Relaxed structures from a DFT study of an O vacancy near the interface of Al2O3 on Al0.25Ga0.75N(0001)

They can include metastable forms and reference structures, such as a clean host or a free molecule. Learned potentials proposed many of the starting structures, and made any amorphous part.

A periodic cell (Al71Ga56H4N75O78, charge +2), relaxed in r2SCAN:
284
Lattice="11.4785 0 0 -0.4415 11.47 0 -0.3357 -0.4538 23.5157" pbc="T T T"
N 3.464 0.868 0.01
N 5.544 3.167 0.025
N 2.504 3.994 0.131
N 10.919 4.777 0.136
N 7.799 5.474 0.067
N 0.774 10.071 0.052
N 0.335 1.671 0.201
N 8.702 2.383 0.151
N 4.68 6.276 0.21
N 6.886 8.582 0.19
N 6.513 0.154 0.318
N 1.712 7.071 0.297
N 9.999 7.835 0.323
N 3.921 9.316 0.266
N 9.088 10.911 0.331
Al 5.148 1.443 0.726
Ga 2.16 2.168 0.728
Ga 7.326 3.699 0.693
Ga 10.454 2.99 0.761
Ga 4.294 4.453 0.78
Ga 1.193 5.247 0.82
Ga 9.541 5.992 0.813
Ga 6.51 6.756 0.79
Ga 0.32 8.337 0.85
Ga 2.536 10.61 0.765
Ga 10.936 11.327 0.801
Al 8.262 0.709 0.886
Al 3.459 7.564 0.864
Ga 8.638 9.083 0.905
Al 5.64 9.83 0.868
N 5.164 1.396 2.673
N 2.149 2.17 2.705
N 10.509 2.967 2.715
N 7.388 3.725 2.691
N 4.31 4.491 2.735
N 6.512 6.8 2.745
N 3.392 7.559 2.749
N 2.545 10.669 2.728
N 10.943 11.371 2.749
N 8.233 0.685 2.765
N 1.233 5.304 2.772
N 9.602 6.015 2.769
N 0.384 8.306 2.796
N 8.715 9.093 2.822
N 5.651 9.896 2.756
Al 6.497 0.188 3.342
Al 3.44 0.934 3.339
Ga 5.631 3.194 3.325
Ga 2.544 3.977 3.349
Ga 0.365 1.697 3.354
Ga 8.73 2.476 3.353
Ga 10.944 4.748 3.38
Ga 7.825 5.505 3.358
Ga 4.745 6.284 3.365
Al 1.676 7.048 3.38
Ga 10.062 7.811 3.384
Ga 6.946 8.585 3.408
Ga 3.863 9.366 3.355
Ga 0.802 10.114 3.394
Ga 9.16 10.895 3.388
N 6.535 0.195 5.248
N 3.426 0.911 5.265
N 0.337 1.734 5.322
N 8.8 2.492 5.319
N 5.658 3.229 5.29
N 2.565 3.992 5.308
N 10.947 4.72 5.348
N 7.827 5.562 5.317
N 4.808 6.325 5.329
N 1.683 7.049 5.283
N 10.053 7.857 5.343
N 3.855 9.397 5.314
N 0.845 10.138 5.346
N 9.188 10.857 5.347
N 7.006 8.58 5.364
Ga 8.304 0.697 5.915
Ga 5.197 1.446 5.905
Ga 2.125 2.211 5.944
Al 10.527 2.972 5.936
Ga 7.431 3.751 5.903
Ga 4.337 4.519 5.906
Ga 1.246 5.271 5.946
Ga 9.628 6.043 5.91
Al 6.547 6.826 5.904
Ga 3.444 7.594 5.928
Ga 0.372 8.341 5.937
Al 8.754 9.108 5.928
Ga 5.65 9.884 5.911
Al 2.569 10.646 5.925
Ga -0.069 -0.073 5.95
N 6.569 6.843 7.796
N 8.792 9.141 7.838
N 2.606 10.634 7.833
N -0.017 -0.034 7.918
N 8.324 0.742 7.888
N 5.211 1.477 7.871
N 2.115 2.264 7.942
N 10.542 2.926 7.858
N 7.475 3.737 7.865
N 4.311 4.516 7.869
N 1.298 5.251 7.934
N 9.665 6.044 7.864
N 3.468 7.644 7.899
N 0.403 8.338 7.898
N 5.623 9.904 7.87
Al 8.785 2.492 8.429
Ga 5.683 3.266 8.446
Ga 7.879 5.562 8.427
Ga 4.806 6.325 8.419
Ga 7.001 8.649 8.431
Ga 6.55 0.215 8.491
Ga 3.449 0.945 8.498
Al 0.388 1.706 8.506
Al 2.609 4.011 8.507
Ga 10.964 4.746 8.474
Ga 1.717 7.064 8.532
Ga 10.107 7.836 8.479
Al 3.897 9.408 8.471
Ga 0.852 10.12 8.538
Ga 9.236 10.933 8.494
N 8.818 2.542 10.327
N 4.846 6.307 10.348
N 5.703 3.311 10.422
N 7.875 5.597 10.386
N 10.131 7.828 10.435
N 6.997 8.74 10.378
N 3.917 9.458 10.375
N 6.537 0.237 10.477
N 3.457 0.922 10.486
N 0.391 1.702 10.45
N 2.694 4.043 10.469
N 10.934 4.717 10.457
N 1.747 7.036 10.545
N 0.91 10.085 10.518
N 9.258 10.978 10.475
Al 10.535 2.934 10.95
Ga 7.496 3.807 10.902
Ga 8.328 0.772 11.028
Ga 5.21 1.54 11.018
Ga 2.165 2.244 11.003
Al 4.463 4.598 10.998
Ga 1.242 5.229 11.009
Ga 9.625 6.067 11.041
Ga 6.58 6.922 10.959
Ga 3.565 7.637 10.95
Ga 8.808 9.175 10.962
Al 5.66 9.941 10.989
Al 2.618 10.635 11.121
Ga 0.008 -0.138 11.193
Ga 0.406 8.301 11.165
H 8.27 1.158 12.568
O 4.078 7.554 12.72
O 5.472 9.938 12.746
O 10.544 2.735 12.761
O 4.873 4.78 12.773
O 6.797 7.328 12.754
O 9.17 9.13 12.776
O 4.922 2.062 12.861
O 0.785 4.979 12.891
O 9.136 6.202 12.904
O 2.688 10.83 12.924
O 2.026 2.402 12.966
O 7.637 3.778 12.951
O -0.163 10.814 13.015
O 0.317 7.929 13.065
Al 8.372 7.792 13.543
Al 0.599 3.314 13.575
Al 9.008 2.652 13.702
Al 5.739 3.438 13.718
Al 4.15 6.118 13.721
Al 5.484 8.325 13.686
Al 4.255 10.69 13.837
Al 0.867 6.449 13.882
Al 3.475 2.099 13.956
Al 8.402 5.124 14.037
Al 10.655 9.265 13.965
Al 1.637 -0.251 14.224
O 2.571 6.163 14.451
O 8.746 1.245 14.712
O 7.06 8.586 14.747
O 5.55 0.422 14.827
O 9.552 4.039 14.818
O 9.713 7.772 14.834
O 4.227 3.474 14.877
O 5.238 6.791 14.867
O 4.306 9.268 14.867
O 3.105 0.719 15.023
O 0.474 0.871 15.096
O 6.833 2.933 15.114
O 0.753 9.722 15.151
O 9.518 10.222 15.204
O 0.639 3.412 15.31
Al 10.233 0.442 15.35
Al 7.067 1.047 15.482
O 7.448 5.62 15.469
O 0.433 6.094 15.629
Al 8.038 9.553 15.895
Al 6.563 7.228 15.991
Al 10.882 4.59 16.115
Al 2.166 6.279 16.176
Al 4.481 0.743 16.385
Al 7.219 4.068 16.448
Al 3.974 8.954 16.543
O 7.231 10.985 16.453
Al 0.53 1.997 16.604
Al 4.161 3.86 16.622
Al 9.712 7.424 16.561
O 2.39 7.993 16.646
O 10.309 1.319 16.833
Al 0.949 9.13 16.782
O 8.046 8.035 16.895
O 6.131 1.357 17.048
O 9.805 5.754 17.035
O 3.741 2.247 17.17
O 2.985 5.099 17.177
O 5.308 7.901 17.187
O 5.727 4.416 17.327
O 10.831 8.573 17.328
O 3.911 10.616 17.264
O -0.245 3.485 17.533
O 8.471 3.721 17.611
Al 7.109 0.28 17.977
O 1.444 1.337 18.035
Al 9.554 2.393 18
O 1.542 9.797 18.336
O 8.437 1.117 18.661
Al 9.049 5.397 18.677
Al 3.213 2.209 18.875
Al 5.016 7.548 18.912
Al 10.153 9.055 19.002
Al 1.436 -0.115 19.101
O 8.582 9.988 19.119
O 5.83 10.69 19.099
O 10.77 10.832 19.123
O 2.05 3.597 19.202
Al 5.768 4.542 19.212
Al 2.79 5.24 19.238
O 4.505 5.899 19.236
O 1.529 6.549 19.194
O 9.619 7.169 19.2
O 3.677 8.686 19.174
Al 4.015 10.532 19.205
Al 0.222 3.374 19.35
Al 9.806 0.344 19.537
O 3.344 0.488 19.463
O 10.527 2.045 19.477
Al 1.888 8.354 19.506
O 4.726 3.129 19.571
O 10.591 4.849 19.568
O 7.459 5.107 19.564
Al 7.038 9.578 19.729
Al -0.251 6.589 19.823
O 6.433 7.978 19.787
O 0.107 8.44 19.986
O 1.521 -0.38 21.002
O 6.68 1.989 21.22
O 0.5 3.498 21.228
O 2.943 5.068 21.163
O 3.918 10.482 21.17
O 9.246 0.492 21.264
O 5.715 4.678 21.35
O 2.029 8.524 21.328
O 3.324 2.178 21.419
Al 3.121 0.34 21.546
Al 5.17 2.796 21.453
O 8.889 3.753 21.478
Al 7.538 5.019 21.549
O 7.19 9.645 21.489
O 10.827 6.27 21.562
O 7.955 6.806 21.619
O 4.772 7.532 21.583
O 9.959 9.175 21.6
Al 0.431 9.478 21.62
Al 10.554 4.442 21.744
Al 8.302 2.014 21.77
Al 2.184 3.548 21.77
Al 6.574 7.964 21.765
Al 4.386 5.803 21.87
Al 3.627 8.892 21.925
Al 9.569 7.437 22.004
Al 8.7 10.374 22.032
H -0.005 1.201 22.694
H 6.211 -0.321 22.808
H 1.34 6.635 22.792

A periodic cell (Al71Ga56H4N75O78, charge +2), relaxed in r2SCAN:
284
Lattice="11.4785 0 0 -0.4415 11.47 0 -0.3357 -0.4538 23.5157" pbc="T T T"
N 3.471 0.872 0.015
N 5.551 3.169 0.038
N 2.512 3.996 0.128
N 7.806 5.473 0.086
N 0.783 10.076 0.051
N 0.342 1.677 0.201
N 8.71 2.39 0.166
N 10.93 4.779 0.156
N 4.684 6.286 0.206
N 6.888 8.59 0.19
N 6.517 0.16 0.319
N 1.719 7.073 0.296
N 10.004 7.843 0.263
N 3.929 9.323 0.268
N 9.098 10.918 0.321
Al 5.153 1.444 0.737
Ga 2.164 2.173 0.732
Ga 7.333 3.7 0.715
Ga 10.463 2.993 0.775
Ga 4.298 4.462 0.781
Ga 1.206 5.251 0.827
Ga 9.551 6.011 0.806
Ga 6.513 6.763 0.791
Ga 0.314 8.334 0.831
Ga 2.54 10.612 0.77
Ga 10.942 11.331 0.799
Al 8.269 0.709 0.886
Al 3.463 7.57 0.864
Ga 8.653 9.081 0.882
Al 5.647 9.836 0.872
N 5.163 1.394 2.676
N 2.15 2.169 2.705
N 10.51 2.965 2.721
N 7.387 3.721 2.699
N 4.309 4.49 2.733
N 6.51 6.795 2.742
N 3.392 7.558 2.745
N 2.545 10.668 2.727
N 10.945 11.371 2.743
N 8.232 0.68 2.76
N 1.236 5.301 2.773
N 9.602 6.016 2.76
N 0.381 8.302 2.781
N 8.718 9.087 2.803
N 5.651 9.894 2.753
Al 6.497 0.183 3.342
Al 3.437 0.932 3.341
Ga 5.627 3.194 3.331
Ga 0.365 1.695 3.357
Ga 8.73 2.47 3.355
Ga 2.544 3.975 3.354
Ga 10.943 4.748 3.379
Ga 7.826 5.503 3.357
Ga 4.743 6.282 3.365
Al 1.675 7.047 3.374
Ga 10.062 7.808 3.378
Ga 6.947 8.58 3.398
Ga 3.864 9.362 3.353
Ga 0.8 10.11 3.386
Ga 9.16 10.889 3.377
N 6.529 0.183 5.242
N 3.416 0.906 5.263
N 0.331 1.729 5.322
N 8.794 2.48 5.31
N 5.648 3.224 5.29
N 2.557 3.985 5.31
N 10.941 4.712 5.343
N 7.821 5.549 5.315
N 4.799 6.314 5.326
N 1.678 7.04 5.275
N 10.047 7.844 5.334
N 6.996 8.565 5.35
N 3.849 9.387 5.305
N 0.839 10.131 5.337
N 9.184 10.846 5.331
Ga -0.077 -0.079 5.94
Ga 8.298 0.684 5.909
Ga 5.192 1.437 5.898
Al 10.514 2.964 5.935
Ga 7.427 3.734 5.903
Ga 4.326 4.512 5.913
Ga 1.237 5.264 5.947
Ga 9.62 6.029 5.91
Al 6.537 6.812 5.901
Ga 3.438 7.585 5.925
Ga 0.367 8.332 5.922
Al 8.742 9.096 5.905
Ga 5.644 9.87 5.907
Al 2.567 10.637 5.914
Ga 2.116 2.206 5.951
N 6.551 6.816 7.793
N 8.768 9.121 7.8
N 2.607 10.619 7.819
N -0.029 -0.038 7.905
N 8.314 0.717 7.87
N 5.2 1.461 7.852
N 10.52 2.916 7.853
N 7.466 3.703 7.858
N 4.286 4.506 7.875
N 1.283 5.245 7.936
N 9.653 6.02 7.865
N 3.454 7.629 7.892
N 0.393 8.331 7.877
N 5.611 9.879 7.862
N 2.099 2.26 7.956
Ga 5.666 3.25 8.436
Ga 7.858 5.524 8.418
Ga 4.785 6.313 8.429
Ga 10.086 7.832 8.435
Ga 6.99 8.624 8.42
Ga 6.54 0.196 8.48
Ga 3.444 0.931 8.481
Al 0.36 1.706 8.501
Al 8.77 2.453 8.451
Al 2.586 4.013 8.525
Ga 10.958 4.719 8.482
Ga 1.704 7.059 8.526
Al 3.889 9.385 8.471
Ga 0.849 10.116 8.497
Ga 9.217 10.902 8.471
N 8.805 2.464 10.346
N 6.513 0.202 10.443
N 5.663 3.293 10.384
N 7.844 5.537 10.37
N 4.81 6.293 10.364
N 10.106 7.823 10.369
N 6.982 8.695 10.367
N 3.907 9.421 10.385
N 9.256 10.908 10.428
N 3.446 0.904 10.461
N 0.356 1.709 10.452
N 2.645 4.056 10.525
N 10.93 4.685 10.477
N 1.72 7.053 10.537
N 0.918 10.097 10.475
Ga 7.472 3.73 10.929
Ga 9.594 6.042 10.931
Ga 6.566 6.871 10.937
Ga 5.209 1.522 10.987
Ga 2.149 2.224 10.96
Al 10.488 2.915 11.018
Al 4.447 4.574 11.003
Ga 3.537 7.612 11.006
Ga 8.782 9.132 10.971
Al 5.659 9.912 10.966
Ga -0.008 -0.138 11.075
Ga 8.317 0.686 11.088
Ga 1.195 5.277 11.06
Ga 0.37 8.334 11.079
Al 2.625 10.623 11.094
H 8.273 0.613 12.622
O 6.763 7.24 12.738
O 5.492 9.883 12.732
O 4.919 2.043 12.82
O 10.45 2.702 12.836
O 7.5 3.524 12.81
O 4.861 4.738 12.775
O 9.384 6.263 12.789
O 4.01 7.498 12.806
O 9.052 9.06 12.82
O 2.022 2.196 12.913
O 2.73 10.787 12.925
O -0.142 10.934 12.945
O 0.626 5.397 13.005
O 0.121 8.163 12.967
Al 8.319 7.591 13.532
Al 5.84 3.428 13.646
Al 10.901 6.659 13.591
Al 0.439 2.304 13.743
Al 5.5 8.283 13.691
Al 4.25 6.059 13.778
Al 10.578 9.466 13.823
Al 4.331 10.683 13.816
Al 3.522 2.059 13.943
Al 8.886 3.108 13.919
Al 1.294 11.15 14.138
Al 1.352 4.853 14.473
O 8.684 1.451 14.658
O 2.838 5.695 14.736
O 7.099 8.564 14.726
O 5.515 0.499 14.811
O 9.873 7.595 14.823
O 0.305 0.976 14.917
O 4.325 3.353 14.909
O 5.301 6.811 14.903
O 4.366 9.298 14.891
O 3.024 0.723 15.039
O 9.805 4.129 14.998
O 6.947 3.136 15.142
O 1.106 3.259 15.1
O 9.477 10.291 15.095
O 0.701 9.828 15.163
Al 10.043 0.538 15.32
Al 7.03 1.226 15.45
O 0.564 5.823 15.754
Al 7.97 9.688 15.792
O 7.569 5.928 16.041
Al 6.567 7.324 16.089
Al 2.254 6.304 16.336
O 7.712 -0.315 16.369
Al 4.44 0.784 16.391
Al 10.657 4.72 16.377
Al 7.303 4.293 16.487
Al 0.566 2.004 16.631
Al 4.226 3.836 16.644
Al 9.597 7.538 16.597
O 2.378 8.04 16.595
Al 3.972 9.008 16.557
O 10.324 1.361 16.809
Al 0.905 9.178 16.778
O 8.074 8.354 16.933
O 6.096 1.419 17.025
O 3.712 2.256 17.224
O 5.285 7.968 17.23
O 3.06 5.087 17.314
O 9.917 5.995 17.295
O 3.907 10.659 17.267
O 5.763 4.348 17.396
O 10.796 8.625 17.357
O -0.082 3.518 17.465
O 8.626 3.839 17.609
Al 7.093 0.344 17.936
O 1.425 1.248 17.957
Al 9.534 2.401 17.999
O 1.55 9.798 18.328
O 8.429 1.153 18.649
Al 9.036 5.48 18.799
Al 3.307 2.238 18.96
Al 5.025 7.575 18.954
Al 1.453 -0.116 19.098
Al 10.15 9.095 19.075
O 5.84 10.733 19.063
Al 5.792 4.552 19.234
O 1.566 6.56 19.177
O 3.684 8.718 19.18
O 8.593 10.066 19.18
Al 4.027 10.559 19.212
O -0.694 10.857 19.161
O 2.074 3.559 19.255
Al 2.828 5.226 19.256
O 4.544 5.921 19.297
O 10.546 2.075 19.429
Al 0.247 3.397 19.362
O 9.582 7.239 19.446
Al 9.808 0.365 19.544
O 3.347 0.502 19.467
Al 1.909 8.373 19.514
O 4.768 3.139 19.621
O 10.63 4.873 19.561
O 7.468 5.106 19.618
Al 7.039 9.632 19.736
Al -0.211 6.605 19.844
O 6.461 8.021 19.785
O 0.145 8.451 19.986
O 1.547 -0.376 21.005
O 6.703 2.003 21.237
O 0.5 3.488 21.238
O 2.948 5.074 21.169
O 3.943 10.5 21.171
O 9.27 0.534 21.27
O 2.051 8.534 21.335
O 3.341 2.179 21.418
O 5.722 4.68 21.39
Al 5.198 2.809 21.504
O 8.912 3.771 21.493
O 7.19 9.678 21.499
Al 3.133 0.346 21.565
Al 7.537 5.021 21.6
O 10.882 6.261 21.582
O 7.935 6.805 21.642
O 4.786 7.552 21.572
O 9.978 9.208 21.571
Al 0.451 9.491 21.63
Al 8.32 2.035 21.795
Al 2.191 3.547 21.769
Al 10.578 4.449 21.781
Al 6.585 7.987 21.772
Al 4.395 5.819 21.866
Al 9.577 7.44 21.91
Al 3.644 8.909 21.933
Al 8.716 10.399 22.022
H -0.001 1.212 22.695
H 6.215 -0.316 22.81
H 1.346 6.627 22.792

A periodic cell (Al71Ga56H4N75O78, charge +1, net moment 1 μB), relaxed in r2SCAN:
284
Lattice="11.4785 0 0 -0.4415 11.47 0 -0.3357 -0.4538 23.5157" pbc="T T T"
N 3.484 0.886 0.011
N 5.566 3.182 0.026
N 2.521 4.008 0.119
N 10.939 4.796 0.128
N 7.826 5.495 0.06
N 0.796 10.086 0.056
N 0.351 1.684 0.197
N 8.717 2.401 0.151
N 4.698 6.291 0.2
N 6.908 8.597 0.181
N 6.529 0.166 0.315
N 1.725 7.082 0.285
N 10.025 7.847 0.338
N 3.938 9.328 0.253
N 9.106 10.925 0.327
Al 5.167 1.458 0.727
Ga 2.176 2.183 0.724
Ga 7.341 3.719 0.693
Ga 10.47 3.004 0.76
Ga 4.312 4.466 0.773
Ga 1.213 5.258 0.818
Ga 9.557 6.002 0.82
Ga 6.527 6.768 0.784
Ga 2.557 10.624 0.765
Ga 10.952 11.339 0.806
Al 8.277 0.722 0.884
Al 3.475 7.575 0.855
Ga 0.345 8.352 0.859
Ga 8.654 9.098 0.908
Al 5.655 9.839 0.862
N 5.169 1.397 2.67
N 2.153 2.172 2.699
N 10.515 2.97 2.71
N 7.394 3.728 2.687
N 4.313 4.492 2.728
N 6.518 6.8 2.737
N 3.395 7.559 2.739
N 5.657 9.893 2.747
N 2.55 10.67 2.724
N 10.949 11.372 2.749
N 8.239 0.685 2.76
N 1.237 5.305 2.766
N 9.608 6.014 2.769
N 0.392 8.306 2.798
N 8.722 9.093 2.821
Al 6.501 0.185 3.339
Al 3.442 0.934 3.339
Ga 5.636 3.196 3.324
Ga 0.367 1.698 3.358
Ga 8.734 2.477 3.356
Ga 2.547 3.977 3.351
Ga 10.948 4.747 3.388
Ga 7.829 5.504 3.363
Ga 4.749 6.285 3.362
Al 1.681 7.046 3.385
Ga 10.068 7.808 3.389
Ga 6.95 8.581 3.409
Ga 3.867 9.364 3.354
Ga 0.807 10.114 3.401
Ga 9.165 10.893 3.394
N 6.529 0.18 5.238
N 3.412 0.899 5.258
N 0.325 1.723 5.32
N 8.794 2.479 5.313
N 5.651 3.219 5.282
N 2.552 3.98 5.305
N 10.937 4.707 5.348
N 7.821 5.547 5.316
N 4.801 6.315 5.321
N 1.673 7.035 5.283
N 10.047 7.838 5.341
N 3.846 9.385 5.305
N 0.835 10.123 5.348
N 9.185 10.839 5.346
N 7 8.562 5.359
Ga 8.296 0.68 5.917
Ga 5.187 1.432 5.897
Ga 7.426 3.735 5.914
Ga 4.325 4.507 5.903
Ga 9.618 6.027 5.928
Al 6.54 6.808 5.912
Ga 3.433 7.58 5.93
Ga 0.36 8.324 5.95
Al 8.748 9.086 5.933
Ga 5.642 9.868 5.91
Al 2.56 10.632 5.927
Ga -0.076 -0.084 5.962
Ga 2.111 2.198 5.953
Al 10.515 2.959 5.95
Ga 1.232 5.257 5.962
N 5.185 1.45 7.848
N 6.553 6.81 7.8
N 8.781 9.099 7.832
N 2.585 10.607 7.829
N -0.03 -0.053 7.924
N 8.309 0.705 7.874
N 2.085 2.241 7.942
N 10.519 2.905 7.865
N 7.461 3.703 7.868
N 4.282 4.497 7.852
N 1.268 5.229 7.943
N 9.642 6.014 7.875
N 3.442 7.621 7.891
N 0.375 8.31 7.905
N 5.604 9.874 7.857
Ga 5.654 3.239 8.434
Ga 4.78 6.302 8.417
Ga 6.987 8.623 8.432
Ga 6.528 0.191 8.483
Ga 3.425 0.921 8.497
Al 0.356 1.689 8.533
Al 8.765 2.445 8.453
Al 2.584 3.988 8.511
Ga 10.933 4.72 8.519
Ga 7.862 5.526 8.463
Ga 1.692 7.041 8.548
Ga 10.086 7.795 8.517
Al 3.878 9.381 8.47
Ga 0.832 10.088 8.549
Ga 9.218 10.891 8.493
N 8.791 2.455 10.338
N 4.801 6.283 10.339
N 6.496 0.203 10.438
N 5.645 3.276 10.375
N 7.839 5.542 10.415
N 6.976 8.71 10.369
N 3.889 9.424 10.367
N 9.25 10.899 10.443
N 3.417 0.889 10.472
N 0.344 1.683 10.486
N 2.662 4.01 10.455
N 10.894 4.685 10.496
N 1.715 7.009 10.549
N 10.101 7.761 10.475
N 0.885 10.035 10.525
Ga 7.449 3.721 10.916
Ga 6.539 6.88 10.949
Ga 5.18 1.511 10.999
Ga 2.135 2.217 11.014
Al 10.469 2.907 11.019
Al 4.429 4.565 10.984
Ga 1.221 5.201 11.033
Ga 3.529 7.61 10.964
Ga 8.789 9.123 10.981
Al 5.631 9.918 10.98
Ga 8.301 0.679 11.07
Al 2.592 10.603 11.112
Ga -0.023 -0.177 11.171
Ga 9.567 6.009 11.157
Ga 0.373 8.244 11.214
H 8.273 0.659 12.604
O 4.84 4.762 12.743
O 6.67 7.392 12.71
O 4.005 7.546 12.74
O 5.408 9.956 12.731
O 4.865 2.028 12.83
O 10.433 2.841 12.842
O 7.452 3.436 12.776
O 9.146 9.029 12.817
O 0.878 4.943 12.891
O 2.651 10.817 12.911
O 1.988 2.363 12.971
O 9.013 6.146 12.998
O -0.187 10.779 12.995
O 0.255 7.866 13.146
Al 8.213 7.738 13.521
Al 0.564 3.309 13.573
Al 5.801 3.407 13.623
Al 4.133 6.089 13.719
Al 5.401 8.347 13.683
Al 8.839 2.892 13.818
Al 4.23 10.755 13.831
Al 3.462 2.13 13.949
Al 10.656 9.258 13.929
Al 0.764 6.339 14.037
Al 1.648 -0.264 14.181
O 2.567 6.123 14.484
O 8.752 1.298 14.635
Al 9.276 5.776 14.744
O 7.018 8.6 14.748
O 5.591 0.446 14.818
O 4.283 3.465 14.856
O 5.205 6.794 14.887
O 4.292 9.324 14.867
O 3.149 0.705 14.997
O 0.49 0.867 15.043
O 9.551 7.596 15.006
O 6.897 2.972 15.082
O 9.415 4.018 15.075
O 0.78 9.722 15.129
O 9.532 10.207 15.143
Al 10.225 0.464 15.253
O 0.712 3.403 15.311
Al 7.107 1.096 15.445
O 7.567 5.8 15.6
O 0.634 6.158 15.949
Al 8.037 9.58 15.85
Al 6.551 7.262 16.007
Al -0.374 4.63 16.172
Al 2.359 6.335 16.224
Al 7.401 4.158 16.329
Al 4.534 0.775 16.361
O 7.29 11.039 16.419
Al 4.021 9.023 16.548
Al 0.564 1.967 16.564
Al 4.292 3.868 16.592
O 2.483 8.061 16.681
O 10.336 1.312 16.776
Al 0.999 9.145 16.757
O 9.819 5.747 16.93
Al 9.631 7.501 16.91
O 6.174 1.387 17.028
O 7.982 8.197 16.989
O 3.797 2.272 17.15
O 3.139 5.114 17.218
O 5.31 7.941 17.201
O 5.861 4.419 17.278
O 10.842 8.736 17.313
O 3.958 10.667 17.283
O -0.179 3.465 17.537
O 8.511 3.732 17.665
Al 7.155 0.312 17.943
O 1.502 1.337 17.992
Al 9.611 2.39 17.958
O 1.572 9.816 18.341
O 8.487 1.13 18.648
Al 9.067 5.286 18.61
Al 3.26 2.238 18.839
O 9.685 7.182 18.932
Al 5.051 7.582 18.922
Al 10.253 9.2 18.992
Al 1.511 -0.079 19.094
Al 5.837 4.555 19.131
O 5.889 10.719 19.085
O 2.09 3.608 19.201
Al 2.86 5.249 19.212
O 1.58 6.568 19.192
O 3.72 8.725 19.216
O 8.661 10.038 19.187
Al 4.07 10.569 19.21
O -0.644 10.921 19.16
Al 0.264 3.396 19.341
O 4.58 5.922 19.25
O 3.384 0.523 19.466
O 10.563 2.077 19.467
O 4.767 3.171 19.548
O 10.625 4.874 19.509
Al 1.924 8.374 19.497
Al 9.842 0.396 19.562
O 7.502 5.132 19.572
Al -0.235 6.61 19.748
Al 7.093 9.604 19.714
O 6.476 8.01 19.789
O 0.118 8.451 19.968
O 1.572 -0.361 21.009
O 2.984 5.087 21.15
O 6.705 2.007 21.213
O 0.527 3.545 21.215
O 3.962 10.516 21.178
O 9.283 0.532 21.283
O 2.047 8.548 21.323
O 3.368 2.208 21.42
Al 5.205 2.836 21.439
O 5.755 4.693 21.374
O 8.919 3.775 21.469
Al 7.567 5.048 21.533
O 10.802 6.3 21.491
O 7.219 9.676 21.484
Al 3.162 0.372 21.552
O 7.997 6.842 21.603
O 4.804 7.555 21.579
O 9.996 9.196 21.611
Al 0.467 9.504 21.629
Al 10.575 4.469 21.743
Al 8.322 2.041 21.775
Al 2.217 3.575 21.755
Al 6.604 7.994 21.754
Al 4.426 5.821 21.855
Al 3.654 8.914 21.909
Al 9.597 7.469 22.034
Al 8.728 10.399 22.027
H 0.007 1.209 22.691
H 6.225 -0.308 22.804
H 1.357 6.649 22.78
